Relaxed structures: R-3c Ga2O3(10-11) on F-43m SiC(110)

3 cells of Ga2O3(10-11) on 5 of SiC(110), with [1-10-1] along [1-1-2]; the film is strained by +0.2% and −5.0% in the plane and +2.2% along its normal. The learned potential PET-MAD placed the film on the substrate, for up to three pairs of terminations. DFT then relaxed up to 6 Å on each side of the interface, with the rest of the substrate held and the rest of the film rigid, and the same atoms of each slab alone.

The interface (60 C, 54 Ga, 81 O and 60 Si atoms), relaxed in r2SCAN+rVV10:
255
Lattice="3.0762 4.3503 0 -9.2285 8.7007 0 0 0 50.4" pbc="T T F"
C -0.002 1.129 6.783
C -3.079 5.479 6.783
C -0.002 5.479 6.783
C -6.155 9.83 6.783
C -3.079 9.83 6.783
Si -1.542 1.952 7.02
Si -4.618 6.303 7.02
Si -1.542 6.303 7.02
Si -7.694 10.653 7.02
Si -4.618 10.653 7.02
Si -0.001 0.003 8.252
C -1.54 3.291 8.29
C 1.536 3.291 8.29
Si -3.077 4.353 8.252
Si -0.001 4.353 8.252
C -7.692 7.641 8.29
C -4.616 7.641 8.29
C -1.54 7.641 8.29
Si -6.154 8.703 8.252
Si -3.077 8.703 8.252
C -0.002 1.085 9.834
C -3.078 5.435 9.834
C -0.002 5.435 9.834
C -6.154 9.785 9.834
C -3.078 9.785 9.834
Si -1.539 2.173 9.86
Si 1.537 2.173 9.86
Si -4.616 6.523 9.86
Si -1.539 6.523 9.86
Si -4.616 10.873 9.86
Si -0.001 0.003 11.375
C -1.54 3.267 11.379
C 1.536 3.267 11.379
Si -3.077 4.353 11.375
Si -0.001 4.353 11.375
C -7.692 7.617 11.379
C -4.616 7.617 11.379
C -1.54 7.617 11.379
Si -6.153 8.703 11.375
Si -3.077 8.703 11.375
C 0 1.088 12.914
Si -1.538 2.175 12.914
Si 1.538 2.175 12.914
C -3.076 5.438 12.914
C 0 5.438 12.914
Si -4.614 6.526 12.914
Si -1.538 6.526 12.914
C -6.152 9.788 12.914
C -3.076 9.788 12.914
Si -4.614 10.876 12.914
Si 0 0 14.452
C -1.538 3.263 14.452
C 1.538 3.263 14.452
Si -3.076 4.35 14.452
Si 0 4.35 14.452
C -7.69 7.613 14.452
C -4.614 7.613 14.452
C -1.538 7.613 14.452
Si -6.152 8.701 14.452
Si -3.076 8.701 14.452
C 0 1.088 15.99
Si -1.538 2.175 15.99
Si 1.538 2.175 15.99
C -3.076 5.438 15.99
C 0 5.438 15.99
Si -4.614 6.526 15.99
Si -1.538 6.526 15.99
C -6.152 9.788 15.99
C -3.076 9.788 15.99
Si -4.614 10.876 15.99
Si 0 0 17.528
C -1.538 3.263 17.528
C 1.538 3.263 17.528
Si -3.076 4.35 17.528
Si 0 4.35 17.528
C -7.69 7.613 17.528
C -4.614 7.613 17.528
C -1.538 7.613 17.528
Si -6.152 8.701 17.528
Si -3.076 8.701 17.528
C 0.002 1.085 19.062
Si -1.537 2.166 19.051
C -3.083 5.438 19.056
C -0.003 5.433 19.076
Si -4.617 6.531 19.067
Si -1.544 6.522 19.07
C -6.147 9.796 19.063
C -3.073 9.787 19.081
Si -7.687 10.875 19.07
Si -4.609 10.886 19.081
C -1.55 3.256 20.572
C 1.545 3.259 20.617
Si -3.085 4.338 20.575
Si 0.002 4.328 20.609
C -7.674 7.625 20.614
C -4.617 7.618 20.604
C -1.544 7.599 20.623
Si -9.217 8.699 20.601
Si -6.146 8.726 20.61
Si -3.086 8.707 20.631
C -0.013 1.118 22.119
Si -1.552 2.16 22.084
C -3.096 5.421 22.1
Si -4.61 6.513 22.123
C -6.114 9.819 22.147
C 0.001 5.398 22.187
Si -1.552 6.486 22.159
C -3.08 9.805 22.199
Si -7.671 10.856 22.162
Si -4.608 10.956 22.235
C -1.6 3.309 23.563
Si -3.132 4.313 23.583
C -4.579 7.593 23.63
Si -9.211 8.719 23.624
Si -6.091 8.657 23.63
C 1.572 3.241 23.719
Si -0.021 4.243 23.697
C -1.556 7.574 23.703
C -7.674 7.761 23.711
Si -3.062 8.649 23.67
O -0.43 0.978 24.947
O -5.553 9.646 24.865
Ga -1.898 2.151 25.026
O -3.126 5.228 24.96
O -0.201 5.208 25.136
O -2.875 9.487 25.19
Ga -4.638 6.547 25.265
Ga -6.813 11.023 25.286
Ga -1.775 6.488 25.417
O -7.498 9.555 26.234
Ga -4.329 10.115 26.246
O -3.439 7.026 26.609
Ga 0.103 1.495 26.702
O -1.425 2.576 26.747
O -5.593 11.413 26.739
O -6.028 7.1 26.948
O -0.949 7.309 26.945
O 1.064 3.148 27.128
Ga -7.334 8.339 27.58
Ga -2.36 8.269 27.644
Ga -0.359 4.163 27.693
O -4.14 9.092 27.871
O -2.092 4.732 27.971
O -0.004 0.396 28.159
Ga -2.674 2.881 28.272
Ga -4.686 7.099 28.301
Ga -6.73 11.549 28.377
O -4.634 5.266 28.737
O 0.492 5.413 28.804
O -6.62 9.67 28.827
O -2.827 7.271 29.241
O -4.777 11.619 29.218
O -0.738 2.967 29.273
Ga -2.727 5.399 29.609
Ga -4.795 9.762 29.616
Ga -0.74 1.128 29.7
O -5.314 7.818 30.028
O -3.318 3.481 30.059
O 1.83 3.485 30.091
Ga 0.03 4.151 30.522
Ga -7.14 8.516 30.484
Ga -2.017 8.506 30.51
O -1.329 5.359 30.895
O -8.506 9.709 30.895
O -3.379 9.709 30.895
O -3.868 5.643 31.334
O 1.259 5.643 31.334
O -5.918 9.993 31.334
Ga -5.235 6.842 31.745
Ga -0.108 6.842 31.745
Ga -7.286 11.192 31.745
O 0.128 3.174 32.158
O -7.049 7.525 32.158
O -1.923 7.525 32.158
Ga -0.411 1.232 32.599
Ga -2.462 5.583 32.599
Ga -4.513 9.933 32.599
O -2.407 3.724 33.001
O -4.458 8.074 33.001
O -6.509 12.425 33.001
O -5.736 5.715 33.431
O -0.609 5.715 33.431
O -7.787 10.066 33.431
Ga -0.556 3.857 33.835
Ga -7.733 8.208 33.835
Ga -2.606 8.208 33.835
O -1.096 1.919 34.275
O -3.147 6.27 34.275
O -5.197 10.62 34.275
Ga -4.962 6.946 34.688
Ga 0.165 6.946 34.688
Ga -7.013 11.297 34.688
O 0.851 3.795 35.097
O -6.327 8.146 35.097
O -1.2 8.146 35.097
O -1.688 4.08 35.537
O -8.866 8.43 35.537
O -3.739 8.43 35.537
Ga -3.056 5.279 35.948
Ga 2.071 5.279 35.948
Ga -5.107 9.629 35.948
O -4.87 5.962 36.361
O 0.257 5.962 36.361
O -6.921 10.312 36.361
Ga -0.283 4.02 36.802
Ga -7.46 8.37 36.802
Ga -2.333 8.37 36.802
O -0.228 2.161 37.204
O -2.279 6.511 37.204
O -4.33 10.861 37.204
O -3.557 4.152 37.634
O 1.57 4.152 37.634
O -5.608 8.503 37.634
Ga -5.554 6.644 38.038
Ga -0.427 6.644 38.038
Ga -7.605 10.995 38.038
O -0.979 4.708 38.43
O -8.156 9.059 38.43
O -3.03 9.059 38.43
Ga -0.738 1.008 38.909
Ga -2.789 5.358 38.909
Ga -4.839 9.709 38.909
O -2.087 2.205 39.306
O -4.138 6.555 39.306
O -6.189 10.906 39.306
O 0.494 2.477 39.764
O -6.684 6.827 39.764
O -1.557 6.827 39.764
Ga -0.862 3.708 40.02
Ga -8.04 8.058 40.02
Ga -2.913 8.058 40.02
O -2.656 4.3 40.554
O 2.471 4.3 40.554
O -4.707 8.65 40.554
Ga -5.272 6.747 41.105
Ga -0.145 6.747 41.105
Ga -7.322 11.097 41.105
O -0.18 4.895 41.296
O -7.358 9.245 41.296
O -2.231 9.245 41.296
O -1.416 2.359 42.001
O -3.466 6.709 42.001
O -5.517 11.06 42.001
Ga -2.994 4.95 42.337
Ga 2.132 4.95 42.337
Ga -5.045 9.301 42.337
O 1.239 3.304 42.727
O -5.939 7.654 42.727
O -0.812 7.654 42.727
Ga -0.513 3.782 42.873
Ga -7.69 8.132 42.873
Ga -2.563 8.132 42.873
O 0.342 0.507 43.621
O -1.708 4.857 43.621
O -3.759 9.208 43.621

The strained slab of R-3c Ga2O3(10-11) alone (54 Ga and 81 O atoms), relaxed in r2SCAN+rVV10:
135
Lattice="3.0762 4.3503 0 -9.2285 8.7007 0 0 0 32" pbc="T T F"
O -3.081 4.156 6.646
O 2.046 4.156 6.646
O -5.132 8.506 6.646
Ga -5.026 6.901 7.408
Ga 0.101 6.901 7.408
Ga -7.077 11.252 7.408
O -0.534 5.177 7.533
O -7.712 9.528 7.533
O -2.585 9.528 7.533
Ga -0.334 0.933 7.881
Ga -2.385 5.283 7.881
Ga -4.436 9.634 7.881
O -1.287 2.464 8.24
O -3.337 6.814 8.24
O -5.388 11.164 8.241
O 1.206 2.951 9.011
O -5.972 7.302 9.011
O -0.845 7.301 9.011
Ga -0.224 4.076 9.161
Ga -7.402 8.426 9.161
Ga -2.275 8.426 9.161
O 0.039 0.298 9.687
O -2.012 4.648 9.688
O -4.063 8.998 9.688
Ga -2.571 2.782 10.259
Ga -4.622 7.132 10.259
Ga -6.673 11.483 10.259
O -4.56 5.265 10.512
O 0.567 5.265 10.512
O -6.611 9.616 10.512
O -0.728 2.885 10.972
O -2.779 7.235 10.972
O -4.83 11.586 10.972
Ga -0.66 1.046 11.362
Ga -2.711 5.396 11.362
Ga -4.762 9.746 11.362
O -3.264 3.47 11.864
O 1.863 3.47 11.864
O -5.314 7.82 11.864
Ga 0.046 4.119 12.22
Ga -7.131 8.469 12.22
Ga -2.005 8.469 12.22
O -1.312 5.323 12.634
O -8.49 9.673 12.634
O -3.363 9.673 12.634
O -3.851 5.607 13.074
O 1.276 5.607 13.074
O -5.902 9.957 13.074
Ga -5.219 6.806 13.485
Ga -0.092 6.806 13.485
Ga -7.27 11.156 13.485
O 0.145 3.139 13.898
O -7.033 7.489 13.898
O -1.906 7.489 13.898
Ga -0.395 1.197 14.339
Ga -2.446 5.547 14.339
Ga -4.496 9.897 14.339
O -2.391 3.688 14.741
O -4.442 8.039 14.741
O -6.493 12.389 14.741
O -5.72 5.68 15.171
O -0.593 5.679 15.171
O -7.771 10.03 15.171
Ga -0.539 3.821 15.574
Ga -7.717 8.172 15.574
Ga -2.59 8.172 15.574
O -1.079 1.883 16.015
O -3.13 6.234 16.015
O -5.181 10.584 16.015
Ga -4.946 6.91 16.427
Ga 0.181 6.91 16.427
Ga -6.997 11.261 16.427
O 0.867 3.759 16.837
O -6.311 8.11 16.837
O -1.184 8.11 16.837
O -1.672 4.044 17.277
O -8.85 8.394 17.277
O -3.723 8.394 17.277
Ga -3.04 5.243 17.687
Ga 2.087 5.243 17.687
Ga -5.09 9.593 17.687
O -4.854 5.926 18.101
O 0.273 5.926 18.101
O -6.904 10.276 18.101
Ga -0.266 3.984 18.541
Ga -7.444 8.334 18.541
Ga -2.317 8.334 18.541
O -0.212 2.125 18.944
O -2.263 6.475 18.944
O -4.313 10.826 18.944
O -3.541 4.116 19.374
O 1.586 4.116 19.374
O -5.591 8.467 19.374
Ga -5.538 6.608 19.777
Ga -0.411 6.608 19.777
Ga -7.588 10.959 19.777
O -0.962 4.673 20.17
O -8.14 9.023 20.17
O -3.013 9.023 20.17
Ga -0.722 0.972 20.649
Ga -2.772 5.322 20.649
Ga -4.823 9.673 20.649
O -2.071 2.169 21.046
O -4.122 6.519 21.046
O -6.173 10.87 21.046
O 0.51 2.441 21.504
O -6.668 6.791 21.504
O -1.541 6.791 21.504
Ga -0.846 3.672 21.759
Ga -8.024 8.022 21.759
Ga -2.897 8.022 21.759
O -2.64 4.264 22.294
O 2.487 4.264 22.294
O -4.691 8.614 22.294
Ga -5.256 6.711 22.844
Ga -0.129 6.711 22.844
Ga -7.306 11.061 22.844
O -0.164 4.859 23.036
O -7.342 9.209 23.036
O -2.215 9.209 23.036
O -1.399 2.323 23.741
O -3.45 6.673 23.741
O -5.501 11.024 23.741
Ga -2.978 4.915 24.076
Ga 2.149 4.914 24.076
Ga -5.029 9.265 24.076
O 1.255 3.268 24.467
O -5.922 7.618 24.467
O -0.795 7.618 24.467
Ga -0.496 3.746 24.613
Ga -7.674 8.096 24.613
Ga -2.547 8.096 24.613
O -1.692 4.822 25.36
O -8.87 9.172 25.36
O -3.743 9.172 25.36
